Relaxed structures from a DFT study of the reaction Si2H6(g) + H* → SiH3* + SiH4(g) (exchange with a surface group; the molecule's Si atom gives one of its own H atoms to the leaving group, and takes the surface's) at a surface Si atom at a step's edge on H-covered Si(001)-2×1 with unrebonded SB steps

They can include metastable forms and reference structures, such as a clean host or a free molecule. Learned potentials proposed many of the starting structures, and made any amorphous part.

A slab (H102Si205), relaxed in r2SCAN+rVV10 with the first 128 atoms held:
307
Lattice="15.3748 0 0 0 30.7495 0 0 0 27.5" pbc="T T F"
H 1.922 0.789 6
H 5.766 0.789 6
H 9.609 0.789 6
H 13.453 0.789 6
H 1.922 3.055 6
H 5.766 3.055 6
H 9.609 3.055 6
H 13.453 3.055 6
H 1.922 4.633 6
H 5.766 4.633 6
H 9.609 4.633 6
H 13.453 4.633 6
H 1.922 6.899 6
H 5.766 6.899 6
H 9.609 6.899 6
H 13.453 6.899 6
H 1.922 8.476 6
H 5.766 8.476 6
H 9.609 8.476 6
H 13.453 8.476 6
H 1.922 10.742 6
H 5.766 10.742 6
H 9.609 10.742 6
H 13.453 10.742 6
H 1.922 12.32 6
H 5.766 12.32 6
H 9.609 12.32 6
H 13.453 12.32 6
H 1.922 14.586 6
H 5.766 14.586 6
H 9.609 14.586 6
H 13.453 14.586 6
H 1.922 16.164 6
H 5.766 16.164 6
H 9.609 16.164 6
H 13.453 16.164 6
H 1.922 18.43 6
H 5.766 18.43 6
H 9.609 18.43 6
H 13.453 18.43 6
H 1.922 20.007 6
H 5.766 20.007 6
H 9.609 20.007 6
H 13.453 20.007 6
H 1.922 22.273 6
H 5.766 22.273 6
H 9.609 22.273 6
H 13.453 22.273 6
H 1.922 23.851 6
H 5.766 23.851 6
H 9.609 23.851 6
H 13.453 23.851 6
H 1.922 26.117 6
H 5.766 26.117 6
H 9.609 26.117 6
H 13.453 26.117 6
H 1.922 27.695 6
H 5.766 27.695 6
H 9.609 27.695 6
H 13.453 27.695 6
H 1.922 29.961 6
H 5.766 29.961 6
H 9.609 29.961 6
H 13.453 29.961 6
Si 1.922 1.922 6.968
Si 5.766 1.922 6.968
Si 9.609 1.922 6.968
Si 13.453 1.922 6.968
Si 1.922 5.766 6.968
Si 5.766 5.766 6.968
Si 9.609 5.766 6.968
Si 13.453 5.766 6.968
Si 1.922 9.609 6.968
Si 5.766 9.609 6.968
Si 9.609 9.609 6.968
Si 13.453 9.609 6.968
Si 1.922 13.453 6.968
Si 5.766 13.453 6.968
Si 9.609 13.453 6.968
Si 13.453 13.453 6.968
Si 1.922 17.297 6.968
Si 5.766 17.297 6.968
Si 9.609 17.297 6.968
Si 13.453 17.297 6.968
Si 1.922 21.14 6.968
Si 5.766 21.14 6.968
Si 9.609 21.14 6.968
Si 13.453 21.14 6.968
Si 1.922 24.984 6.968
Si 5.766 24.984 6.968
Si 9.609 24.984 6.968
Si 13.453 24.984 6.968
Si 1.922 28.828 6.968
Si 5.766 28.828 6.968
Si 9.609 28.828 6.968
Si 13.453 28.828 6.968
Si 0 1.922 8.327
Si 3.844 1.922 8.327
Si 7.687 1.922 8.327
Si 11.531 1.922 8.327
Si 0 5.766 8.327
Si 3.844 5.766 8.327
Si 7.687 5.766 8.327
Si 11.531 5.766 8.327
Si 0 9.609 8.327
Si 3.844 9.609 8.327
Si 7.687 9.609 8.327
Si 11.531 9.609 8.327
Si 0 13.453 8.327
Si 3.844 13.453 8.327
Si 7.687 13.453 8.327
Si 11.531 13.453 8.327
Si 0 17.297 8.327
Si 3.844 17.297 8.327
Si 7.687 17.297 8.327
Si 11.531 17.297 8.327
Si 0 21.14 8.327
Si 3.844 21.14 8.327
Si 7.687 21.14 8.327
Si 11.531 21.14 8.327
Si 0 24.984 8.327
Si 3.844 24.984 8.327
Si 7.687 24.984 8.327
Si 11.531 24.984 8.327
Si 0 28.828 8.327
Si 3.844 28.828 8.327
Si 7.687 28.828 8.327
Si 11.531 28.828 8.327
Si 0 0.002 9.624
Si 3.844 0.001 9.624
Si 7.688 0.001 9.624
Si 11.531 0.001 9.624
Si 0.001 7.686 9.625
Si 3.843 7.686 9.623
Si 7.688 7.685 9.624
Si 11.535 7.685 9.622
Si 0.001 3.843 9.745
Si 3.839 3.841 9.74
Si 7.688 3.842 9.742
Si 11.535 3.841 9.74
Si 3.865 11.513 9.721
Si 7.67 11.513 9.72
Si 11.543 11.514 9.721
Si 15.357 11.513 9.717
Si 3.862 15.372 9.686
Si 7.668 15.37 9.691
Si 11.542 15.368 9.694
Si 15.352 15.372 9.687
Si 3.876 19.22 9.68
Si 7.653 19.22 9.68
Si 11.569 19.221 9.678
Si 15.342 19.219 9.681
Si 3.864 23.066 9.686
Si 7.667 23.066 9.686
Si 11.553 23.066 9.685
Si 15.356 23.066 9.686
Si 3.861 26.924 9.714
Si 7.67 26.924 9.714
Si 11.549 26.924 9.713
Si 15.358 26.924 9.714
Si 1.922 0.02 10.932
Si 5.765 0.004 10.932
Si 9.61 0.017 10.932
Si 13.453 0.006 10.932
Si 1.923 7.666 10.933
Si 5.764 7.677 10.931
Si 9.614 7.657 10.926
Si 13.454 7.681 10.933
Si 9.613 19.226 10.944
Si 1.92 15.329 10.994
Si 9.601 15.313 11.015
Si 1.922 19.22 10.953
Si 1.923 23.11 10.994
Si 9.611 23.113 10.991
Si 9.61 26.995 11.05
Si 5.76 3.832 11.14
Si 9.616 3.831 11.142
Si 1.923 11.443 11.055
Si 9.604 11.439 11.069
Si 13.45 11.519 11.144
Si 5.764 15.389 11.1
Si 13.449 15.388 11.101
Si 5.763 19.226 11.12
Si 13.455 19.223 11.123
Si 5.765 23.055 11.099
Si 13.454 23.054 11.098
Si 5.765 26.92 11.139
Si 13.454 26.92 11.139
Si 1.922 26.994 11.052
Si 1.921 3.842 11.153
Si 13.454 3.842 11.15
Si 5.772 11.517 11.156
Si 1.918 13.384 12.335
Si 1.923 17.288 12.268
Si 9.615 17.297 12.256
Si 1.923 21.152 12.268
Si 9.611 21.156 12.264
Si 1.923 25.055 12.334
Si 9.611 25.058 12.33
Si 1.922 1.83 12.416
Si 5.765 1.822 12.409
Si 9.611 1.827 12.414
Si 13.454 1.825 12.411
Si 5.755 5.845 12.393
Si 9.622 5.837 12.398
Si 1.922 5.854 12.415
Si 13.455 5.86 12.41
Si 1.925 9.486 12.402
Si 5.771 9.491 12.418
Si 9.611 9.47 12.401
Si 13.453 9.501 12.411
Si 9.594 13.364 12.379
Si 1.922 28.949 12.399
Si 5.766 28.934 12.408
Si 9.61 28.948 12.4
Si 13.453 28.935 12.407
Si 5.765 13.491 12.507
Si 13.447 13.485 12.5
Si 5.762 17.305 12.515
Si 13.455 17.301 12.519
Si 5.766 21.149 12.52
Si 13.455 21.147 12.52
Si 5.766 24.96 12.495
Si 13.455 24.959 12.494
Si 0 1.21 13.629
Si 3.844 1.209 13.628
Si 7.687 1.211 13.626
Si 11.533 1.209 13.628
Si 7.689 6.419 13.595
Si 0 6.475 13.629
Si 3.847 6.469 13.627
Si 11.532 6.467 13.626
Si 7.694 8.813 13.602
Si 0.002 8.887 13.625
Si 3.846 8.881 13.629
Si 11.532 8.879 13.627
Si 0.001 29.548 13.624
Si 3.843 29.547 13.624
Si 7.688 29.548 13.623
Si 11.531 29.547 13.624
Si 7.801 17.36 13.737
Si 0.068 13.484 13.77
Si 3.767 13.484 13.771
Si 7.738 13.526 13.817
Si 11.461 13.489 13.789
Si 0.111 17.302 13.76
Si 3.734 17.302 13.761
Si 11.423 17.315 13.754
Si 0.112 21.142 13.761
Si 3.734 21.143 13.761
Si 7.8 21.169 13.757
Si 11.422 21.151 13.758
Si 0.072 24.959 13.768
Si 3.774 24.96 13.768
Si 7.76 24.976 13.765
Si 11.462 24.965 13.765
H 0.085 12.268 14.642
H 3.749 12.267 14.643
H 0.089 26.177 14.638
H 3.756 26.177 14.639
H 7.777 26.202 14.623
H 11.445 26.185 14.632
H 11.466 12.285 14.679
H 3.848 1.738 15.025
H 7.685 1.74 15.023
H 11.534 1.738 15.025
H 15.372 1.739 15.025
H 3.852 5.935 15.021
H 7.686 5.903 14.997
H 11.531 5.934 15.021
H 15.373 5.946 15.025
H 7.72 9.239 15.024
H 0.009 9.415 15.021
H 3.837 9.407 15.026
H 11.52 9.407 15.023
Si 0.715 15.392 14.997
Si 3.126 15.393 14.998
Si 10.813 15.414 14.992
Si 8.404 15.471 14.966
Si 0.719 19.222 14.979
Si 3.126 19.222 14.979
Si 10.814 19.234 14.976
Si 8.408 19.257 14.975
Si 0.717 23.052 14.996
Si 3.128 23.052 14.996
Si 8.406 23.074 14.995
Si 10.816 23.061 14.994
H 0.008 29.018 15.019
H 3.835 29.018 15.019
H 7.695 29.021 15.02
H 11.524 29.018 15.019
H 6.412 11.155 15.532
Si 7.588 12.054 15.645
H 8.827 11.259 15.835
H 0.178 15.412 16.389
H 3.663 15.41 16.391
H 11.337 15.44 16.389
H 7.866 15.489 16.358
H 0.181 19.221 16.372
H 3.662 19.221 16.372
H 7.865 19.237 16.366
H 11.353 19.23 16.369
H 0.18 23.033 16.389
H 3.664 23.033 16.389
H 7.868 23.045 16.387
H 11.354 23.04 16.387
H 7.393 12.9 16.852
